Relaxed crystal structures

Rb2MnF6 (Fm-3m), relaxed in r2SCAN+U:
{"group": "Fm-3m", "cell": {"a": 8.469}, "sites": [["Rb", "8c", 0.25, 0.25, 0.25], ["Mn", "4a", 0, 0, 0], ["F", "24e", 0.2141, 0, 0]]}

RbMn2F6 (R-3m), relaxed in r2SCAN+U:
{"group": "R-3m", "cell": {"a": 7.514, "c": 17.915}, "sites": [["Rb", "6c", 0, 0, 0.3838], ["Mn", "3a", 0, 0, 0], ["Mn", "9d", 0.5, 0, 0.5], ["F", "18h", 0.8698, 0.1302, 0.0622], ["F", "18h", 0.1323, 0.8677, 0.1899]]}

K2Mn3F12 (R-3m), relaxed in r2SCAN+U:
{"group": "R-3m", "cell": {"a": 5.524, "c": 28.428}, "sites": [["K", "6c", 0, 0, 0.1293], ["Mn", "3a", 0, 0, 0], ["Mn", "6c", 0, 0, 0.2533], ["F", "18h", 0.1509, 0.8491, 0.216], ["F", "18h", 0.1599, 0.8401, 0.7098]]}

Rb2Mn3F12 (R-3m), relaxed in r2SCAN+U:
{"group": "R-3m", "cell": {"a": 5.599, "c": 28.23}, "sites": [["Rb", "6c", 0, 0, 0.1353], ["Mn", "3a", 0, 0, 0], ["Mn", "6c", 0, 0, 0.4122], ["F", "18h", 0.1751, 0.8249, 0.0419], ["F", "18h", 0.4848, 0.5152, 0.1155]]}

Rb4Mn3F12 (Cmmm), relaxed in r2SCAN+U:
{"group": "Cmmm", "cell": {"a": 8.268, "b": 8.447, "c": 8.591}, "sites": [["Rb", "8m", 0.25, 0.25, 0.2667], ["Mn", "2a", 0, 0, 0], ["Mn", "2b", 0.5, 0, 0], ["Mn", "2c", 0.5, 0, 0.5], ["F", "4g", 0.2374, 0, 0], ["F", "4h", 0.2775, 0, 0.5], ["F", "4i", 0, 0.2505, 0], ["F", "4j", 0, 0.2817, 0.5], ["F", "4k", 0, 0, 0.2114], ["F", "4l", 0, 0.5, 0.2422]]}

Rb3K2Mn3F12 (P2), relaxed in r2SCAN+U:
{"group": "P2", "cell": {"a": 6.035, "b": 8.901, "c": 6.007, "beta": 90.05}, "sites": [["K", "1b", 0, 0.238, 0.5], ["Rb", "1b", 0, 0.7777, 0.5], ["Rb", "1c", 0.5, 0.2448, 0], ["Rb", "1c", 0.5, 0.781, 0], ["K", "1d", 0.5, 0.5121, 0.5], ["Mn", "1a", 0, 0.0121, 0], ["Mn", "1a", 0, 0.5078, 0], ["Mn", "1d", 0.5, 0.0134, 0.5], ["F", "1a", 0, 0.26, 0], ["F", "1a", 0, 0.7618, 0], ["F", "1d", 0.5, 0.24, 0.5], ["F", "1d", 0.5, 0.7859, 0.5], ["F", "2e", 0.2426, 0.0146, 0.2501], ["F", "2e", 0.7547, 0.0143, 0.2473], ["F", "2e", 0.273, 0.512, 0.1394], ["F", "2e", 0.8622, 0.504, 0.2751]]}

K2Mn3F12 (R-3m), relaxed in r2SCAN+U:
{"group": "R-3m", "cell": {"a": 5.498, "c": 27.719}, "sites": [["K", "6c", 0, 0, 0.1351], ["Mn", "3a", 0, 0, 0], ["Mn", "6c", 0, 0, 0.4156], ["F", "18h", 0.1734, 0.8266, 0.0441], ["F", "18h", 0.4881, 0.5119, 0.1191]]}
